Relaxed surfaces of ScYMgS4 (Imma)

Miller indices refer to the conventional cell with roughly a = 7.8 Å, b = 7.6 Å, c = 10.9 Å. A slab's termination, or an adsorbate's site, needn't be the most stable one. Unless it was free, the lattice is the bulk crystal's, which may come from another functional.

A (110) slab (8 Mg, 32 S, 8 Sc and 8 Y atoms), relaxed in r2SCAN with the first 26 atoms held:
56
Lattice="7.7108 0 0 0.011 15.4215 0 0 0 26.1992" pbc="T T F"
S 3.881 3.839 11.63
S 3.887 11.55 11.63
Sc 2.028 5.686 11.737
Y 5.884 5.686 11.737
S 3.877 7.503 11.716
Sc 2.034 13.397 11.737
Y 5.889 13.397 11.737
S 3.882 15.214 11.716
S 0.18 3.869 11.759
S 0.176 7.533 11.845
S 0.185 11.58 11.759
S 0.181 15.244 11.845
Mg 3.974 1.819 13.1
Mg 3.979 9.53 13.1
S 1.98 5.728 14.355
S 6.027 5.735 14.44
S 1.985 13.439 14.355
S 6.032 13.445 14.44
S 1.947 1.718 14.484
Y 0.132 3.726 14.462
Sc 0.134 7.582 14.462
S 1.953 9.429 14.484
Y 0.137 11.437 14.462
Sc 0.14 15.293 14.462
S 5.994 1.725 14.569
S 6 9.436 14.569
S 2.182 1.976 8.813
S 1.969 9.642 8.754
S 5.884 9.632 8.858
S 5.683 1.96 8.956
S 5.751 5.815 9.003
S 5.724 13.193 9.002
S 2.062 5.808 9.137
Y 3.911 7.74 9.121
S 2.116 13.221 9.126
Y 3.921 15.415 9.091
Sc 3.925 3.748 9.183
Sc 3.916 11.402 9.197
Mg 0.086 11.372 9.279
Mg 0.097 7.763 9.379
Mg 0.128 1.899 10.211
Mg 3.772 13.389 15.89
Mg 4.022 5.675 16.014
Sc 5.974 1.785 17.02
S 0.169 7.822 17.023
Sc 5.967 9.423 17.012
Y 2.222 1.671 17.093
Y 2.215 9.532 17.088
S 0.135 15.27 17.054
S 0.177 3.351 17.193
S 4.136 3.475 17.242
S 0.098 11.35 17.21
Mg 6.318 13.333 17.219
S 4.295 11.448 17.287
S 4.135 7.764 17.396
S 4.333 15.202 17.43

A (101) slab (8 Mg, 32 S, 8 Sc and 8 Y atoms), relaxed in r2SCAN:
56
Lattice="7.7108 0 0 0.1344 13.2769 0 0 0 27.9597" pbc="T T F"
Y 4.11 13.214 8.043
S 0.05 4.442 9.116
S 2.026 1.013 9.194
S 5.832 7.848 9.237
S 1.778 7.698 9.253
S 4.01 11.07 9.312
S 5.753 1.016 9.414
S 3.706 4.254 9.382
S 7.651 11.043 9.491
Mg 0.111 2.35 10.174
Mg 3.777 8.595 10.177
Sc 1.81 5.545 10.499
Y 5.779 5.536 10.48
Sc 7.677 8.735 10.618
Sc 3.811 2.268 10.82
Y 1.948 12.05 10.867
Sc 5.917 12.03 10.954
S 7.726 6.59 12.106
S 3.851 0.01 12.2
S 1.82 3.233 12.19
S 3.769 6.62 12.196
S 5.669 3.278 12.26
S 1.925 9.831 12.365
S 5.858 9.92 12.402
S 7.726 13.172 12.407
Mg 7.586 2.176 13.393
Mg 3.88 8.762 13.47
Y 3.748 4.507 13.857
Y 7.779 10.871 14.103
Mg 7.647 6.616 14.49
Mg 3.94 13.201 14.566
S 3.8 2.206 15.553
S 1.891 5.546 15.595
S 5.668 5.457 15.558
S 5.857 12.099 15.7
S 7.541 2.091 15.76
S 7.757 8.758 15.764
S 1.996 12.145 15.77
S 3.8 8.788 15.854
Sc 5.609 3.348 17.006
Y 1.868 3.328 17.093
Sc 7.715 13.11 17.14
Sc 3.85 6.643 17.341
Sc 2.006 9.833 17.461
Y 5.747 9.842 17.479
Mg 7.749 6.783 17.783
Mg 3.705 13.027 17.786
S 5.639 1.085 18.546
S 3.875 4.335 18.469
S 7.516 4.308 18.648
S 7.82 11.124 18.578
S 5.695 7.53 18.723
S 2.037 7.68 18.707
S 1.655 1.088 18.766
S 3.766 10.936 18.843
Y 7.416 2.163 19.917

A (110) slab (4 Mg, 16 S, 4 Sc and 4 Y atoms), relaxed in r2SCAN with the first 14 atoms held:
28
Lattice="7.7108 0 0 -0.0055 7.7107 0 0 0 24.9442" pbc="T T F"
Mg 5.868 0.076 10.375
S 3.869 3.878 11.63
Sc 2.023 2.024 11.737
S 0.204 3.872 11.716
Y 2.02 5.88 11.737
S 0.177 0.17 11.845
S 3.841 0.177 11.759
Mg 5.889 3.973 13.1
S 1.982 1.976 14.355
S 1.972 6.023 14.44
Sc 0.129 0.129 14.462
Y 3.984 0.129 14.462
S 5.991 1.946 14.484
S 5.981 5.993 14.569
S 5.545 2.019 8.8
S 1.985 5.687 8.916
S 5.568 5.797 8.881
S 1.961 2.156 9.019
Mg 3.263 0.095 9.077
Sc 3.873 3.908 9.211
Y 7.542 3.902 9.166
Mg 2.043 4.096 16.172
S 0.042 0.079 16.921
Sc 5.962 5.914 17.039
S 4.22 0.072 17.086
Y 5.98 2.119 17.137
S 4.201 4.098 17.236
S 0.003 4.123 17.44

A (001) slab (8 Mg, 32 S, 8 Sc and 8 Y atoms), relaxed in r2SCAN with the first 26 atoms held:
56
Lattice="7.7722 0 0 0 15.2865 0 0 0 26.2085" pbc="T T F"
Sc 0 0 11.747
Sc 0 3.822 11.747
S 1.79 5.732 11.742
S 5.982 5.732 11.742
Sc 0 7.643 11.747
Sc 0 11.465 11.747
S 1.79 13.376 11.742
S 5.982 13.376 11.742
S 1.79 1.911 11.752
S 5.982 1.911 11.752
S 1.79 9.554 11.752
S 5.982 9.554 11.752
Mg 3.886 5.732 13.104
Mg 3.886 13.376 13.104
S 0 0.03 14.339
S 0 3.791 14.339
S 0 7.674 14.339
S 0 11.435 14.339
Y 1.943 1.911 14.474
Y 5.829 1.911 14.474
Y 1.943 9.554 14.474
Y 5.829 9.554 14.474
S 3.886 0.03 14.609
S 3.886 3.791 14.609
S 3.886 7.674 14.609
S 3.886 11.435 14.609
S 3.887 3.958 8.847
S 3.886 7.75 8.764
S 3.885 11.359 8.763
S 3.886 15.152 8.843
Y 1.987 5.732 9.142
Y 5.784 5.733 9.141
S 0 7.764 9.107
S 0 11.341 9.099
Y 1.986 13.378 9.144
Y 5.786 13.378 9.144
S 7.771 4.028 9.158
S 0 15.082 9.153
Mg 2.132 9.559 9.321
Mg 5.639 9.559 9.324
Mg 3.888 1.909 10.238
Mg 7.513 5.568 15.975
Mg 0.02 13.422 16.02
Sc 4.016 3.61 17.079
Sc 3.76 7.547 17.063
Sc 3.916 11.713 17.06
Sc 3.895 15.27 17.069
S 2.219 1.939 17.202
S 5.669 1.869 17.177
S 5.692 9.389 17.228
S 2.22 9.685 17.217
S 2.165 13.413 17.32
S 5.666 13.409 17.333
S 5.419 5.72 17.396
Mg 0.183 8.357 17.396
S 1.546 6.301 17.467

A (211) slab (8 Mg, 32 S, 8 Sc and 8 Y atoms), relaxed in r2SCAN with the first 22 atoms held:
56
Lattice="7.7108 0 0 -3.7827 12.7274 0 0 0 28.5809" pbc="T T F"
Sc 2.023 1.671 11.906
Y 5.878 1.671 11.906
Y 0.132 8.034 11.906
Mg 4 10.341 12.32
S 0.093 12.683 12.599
S 0.174 0.038 12.703
S 1.947 6.229 12.785
S -1.717 6.272 12.859
Sc 0.129 4.55 13.556
S 1.974 2.829 14.253
S 6.021 2.872 14.328
S 0.083 9.063 14.41
S 4.093 9.145 14.513
Mg 0.186 11.487 14.793
Y 0.126 1.066 15.207
Sc -1.765 7.43 15.207
Y 2.09 7.43 15.207
Mg 3.994 3.373 15.622
S 0.087 5.715 15.901
S 4.097 5.797 16.005
S -1.841 11.988 16.087
S 2.206 12.031 16.161
S 5.873 3.885 7.517
S 3.873 10.126 7.596
S 0.224 10.26 8.011
Y 4.208 2.379 8.604
Y -1.86 8.671 8.62
Sc 2.131 8.764 8.813
Mg 4.096 12.093 8.898
Mg -0.617 4.724 9.318
S 0.203 7.004 9.323
S 5.779 0.467 9.431
S 2.162 0.642 9.417
S 3.89 7.015 9.352
Sc 0.112 11.527 10.168
S 3.907 3.351 11.005
S -1.726 9.895 10.962
S 1.972 9.895 11.024
S 0.18 3.371 11.193
Mg 3.955 5.836 11.481
Sc 4.098 10.364 16.943
S -1.815 8.551 17.548
S 2.285 8.615 17.624
S -0.023 2.068 17.733
S 4.029 2.078 17.681
Mg -0.064 4.493 18.241
Mg 0.223 9.662 18.243
Sc 5.88 0.291 18.411
Y 4.07 6.735 18.506
Y 2.05 0.484 18.814
S 3.934 11.485 19.141
S 2.024 5.283 19.231
S 0.339 11.63 19.469
S 5.679 5.003 19.619
Sc 3.634 3.51 19.714
S 2.509 1.883 20.937

A (001) slab (8 Mg, 32 S, 8 Sc and 8 Y atoms), relaxed in r2SCAN:
56
Lattice="7.6433 0 0 0 15.5444 0 0 0 26.2186" pbc="T T F"
S 1.911 1.697 7.508
S 1.911 13.847 7.508
S 5.732 1.687 7.722
S 5.732 13.858 7.722
Sc 0.028 0 7.872
Sc 3.794 0 7.872
Mg 1.911 3.05 9.42
Mg 1.911 12.494 9.42
S 3.889 7.772 10.138
S 7.576 7.772 10.138
Y 5.732 1.98 10.32
Y 5.732 13.564 10.32
S 3.825 0 10.411
S 7.64 0 10.411
S 3.873 3.943 10.506
S 7.592 3.943 10.506
Y 5.732 5.949 10.518
Y 5.732 9.595 10.518
S 3.873 11.601 10.506
S 7.592 11.601 10.506
Mg 1.911 7.772 11.555
Mg 1.911 0 11.935
S 1.911 2.145 13.114
S 5.732 2.145 13.105
Sc 0 3.906 13.109
Sc 3.822 3.906 13.109
S 1.911 5.701 13.074
S 5.732 5.701 13.145
S 1.911 9.843 13.074
S 5.732 9.843 13.145
Sc 0 11.638 13.109
Sc 3.822 11.638 13.109
S 1.911 13.399 13.114
S 5.732 13.399 13.105
Mg 5.732 0 14.283
Mg 5.732 7.772 14.664
S 0.051 3.943 15.712
S 3.77 3.943 15.712
Y 1.911 5.949 15.7
Y 1.911 9.595 15.7
S 0.051 11.601 15.712
S 3.77 11.601 15.712
S 0.004 0 15.808
S 3.818 0 15.808
Y 1.911 1.98 15.899
Y 1.911 13.564 15.899
S 0.067 7.772 16.081
S 3.755 7.772 16.081
Mg 5.732 3.05 16.799
Mg 5.732 12.494 16.799
Sc 3.849 0 18.347
Sc 7.616 0 18.347
S 1.911 1.687 18.497
S 1.911 13.858 18.497
S 5.732 1.697 18.711
S 5.732 13.847 18.711
